Relaxed surfaces of SrMg8Ag4 (I4/mmm)

Miller indices refer to the conventional cell with roughly a = 10.0 Å, c = 5.7 Å. A slab's termination, or an adsorbate's site, needn't be the most stable one. Unless it was free, the lattice is the bulk crystal's, which may come from another functional.

A (110) slab (8 Ag, 16 Mg and 2 Sr atoms), relaxed in RPBE with the first 13 atoms held:
26
Lattice="5.8241 0 0 2.9121 7.1507 0 0 0 28.1224" pbc="T T F"
Mg 5.824 2.488 10.784
Mg 2.912 4.663 10.784
Mg 2.912 1.579 11.693
Mg 5.824 5.572 11.693
Sr 0 0 13.272
Ag 1.456 3.575 13.272
Ag 4.368 3.575 13.272
Mg 2.912 1.579 14.851
Mg 5.824 5.572 14.851
Mg 5.824 2.488 15.76
Mg 2.912 4.663 15.76
Ag 1.456 0 16.847
Ag 4.368 0 16.847
Mg 5.824 1.632 7.762
Mg 2.912 5.519 7.762
Mg 2.912 2.411 8.605
Mg 5.824 4.74 8.605
Ag 1.45 0 9.71
Ag 4.374 0 9.71
Mg 2.912 2.415 17.917
Mg 5.824 4.736 17.917
Mg 5.824 1.541 18.883
Mg 2.912 5.61 18.883
Ag 1.456 3.575 20.192
Ag 4.368 3.575 20.192
Sr 2.912 0 20.552

A (110) slab (8 Ag, 16 Mg and 2 Sr atoms), relaxed in RPBE with the first 18 atoms held:
26
Lattice="5.8241 0 0 2.9121 7.1507 0 0 0 28.1224" pbc="T T F"
Sr 2.912 0 6.321
Ag 1.456 3.575 6.68
Ag 4.368 3.575 6.68
Mg 5.824 1.541 7.989
Mg 2.912 5.61 7.989
Mg 2.912 2.415 8.956
Mg 5.824 4.736 8.956
Ag 1.456 0 10.025
Ag 4.368 0 10.025
Mg 5.824 2.488 11.113
Mg 2.912 4.663 11.113
Mg 2.912 1.579 12.022
Mg 5.824 5.572 12.022
Sr 0 0 13.601
Ag 1.456 3.575 13.601
Ag 4.368 3.575 13.601
Mg 2.912 1.579 15.18
Mg 5.824 5.572 15.18
Mg 5.824 2.529 16.057
Mg 2.912 4.622 16.057
Ag 1.446 0 17.144
Ag 4.378 0 17.144
Mg 2.912 2.403 18.261
Mg 5.824 4.748 18.261
Mg 5.824 1.636 19.084
Mg 2.912 5.515 19.084

A (110) slab with H added as an adsorbate (8 Ag, 1 H, 16 Mg and 2 Sr atoms), relaxed in RPBE with the first 19 atoms held:
27
Lattice="5.8241 0 0 2.9121 7.1507 0 0 0 28.1224" pbc="T T F"
Mg 5.824 1.632 6.512
Mg 2.912 5.519 6.512
Mg 2.912 2.411 7.355
Mg 5.824 4.74 7.355
Ag 1.45 0 8.46
Ag 4.374 0 8.46
Mg 5.824 2.488 9.534
Mg 2.912 4.663 9.534
Mg 2.912 1.579 10.443
Mg 5.824 5.572 10.443
Sr 0 0 12.022
Ag 1.456 3.575 12.022
Ag 4.368 3.575 12.022
Mg 2.912 1.579 13.601
Mg 5.824 5.572 13.601
Mg 5.824 2.488 14.51
Mg 2.912 4.663 14.51
Ag 1.456 0 15.597
Ag 4.368 0 15.597
Mg 2.907 2.396 16.677
Mg 5.819 4.755 16.677
Mg 5.815 1.492 17.675
Mg 2.903 5.659 17.675
Ag 4.347 3.558 18.905
Ag 7.259 3.592 18.905
H 0.272 0 19.009
Sr 2.77 0 19.268

A (110) slab with H added as an adsorbate (8 Ag, 1 H, 16 Mg and 2 Sr atoms), relaxed in RPBE with the first 19 atoms held:
27
Lattice="5.8241 0 0 2.9121 7.1507 0 0 0 28.1224" pbc="T T F"
Mg 5.824 1.632 6.512
Mg 2.912 5.519 6.512
Mg 2.912 2.411 7.355
Mg 5.824 4.74 7.355
Ag 1.45 0 8.46
Ag 4.374 0 8.46
Mg 5.824 2.488 9.534
Mg 2.912 4.663 9.534
Mg 2.912 1.579 10.443
Mg 5.824 5.572 10.443
Sr 0 0 12.022
Ag 1.456 3.575 12.022
Ag 4.368 3.575 12.022
Mg 2.912 1.579 13.601
Mg 5.824 5.572 13.601
Mg 5.824 2.488 14.51
Mg 2.912 4.663 14.51
Ag 1.456 0 15.597
Ag 4.368 0 15.597
Mg 2.912 2.391 16.677
Mg 5.824 4.76 16.677
Mg 5.824 1.49 17.681
Mg 2.912 5.661 17.681
Ag 1.456 3.575 18.894
Ag 4.368 3.575 18.894
H 0 0 19.063
Sr 2.912 0 19.259

A (110) slab with H added as an adsorbate (8 Ag, 1 H, 16 Mg and 2 Sr atoms), relaxed in RPBE with the first 18 atoms held:
27
Lattice="5.8241 0 0 2.9121 7.1507 0 0 0 28.1224" pbc="T T F"
Sr 2.912 0 6.321
Ag 1.456 3.575 6.68
Ag 4.368 3.575 6.68
Mg 5.824 1.541 7.989
Mg 2.912 5.61 7.989
Mg 2.912 2.415 8.956
Mg 5.824 4.736 8.956
Ag 1.456 0 10.025
Ag 4.368 0 10.025
Mg 5.824 2.488 11.113
Mg 2.912 4.663 11.113
Mg 2.912 1.579 12.022
Mg 5.824 5.572 12.022
Sr 0 0 13.601
Ag 1.456 3.575 13.601
Ag 4.368 3.575 13.601
Mg 2.912 1.579 15.18
Mg 5.824 5.572 15.18
Mg 5.824 2.492 16.159
Mg 2.912 4.659 16.159
Ag 1.454 0 17.116
Ag 4.371 0 17.116
Mg 2.912 2.429 18.281
Mg 5.824 4.721 18.281
Mg 5.824 1.494 19.27
Mg 2.912 5.656 19.27
H 0 0 20.46
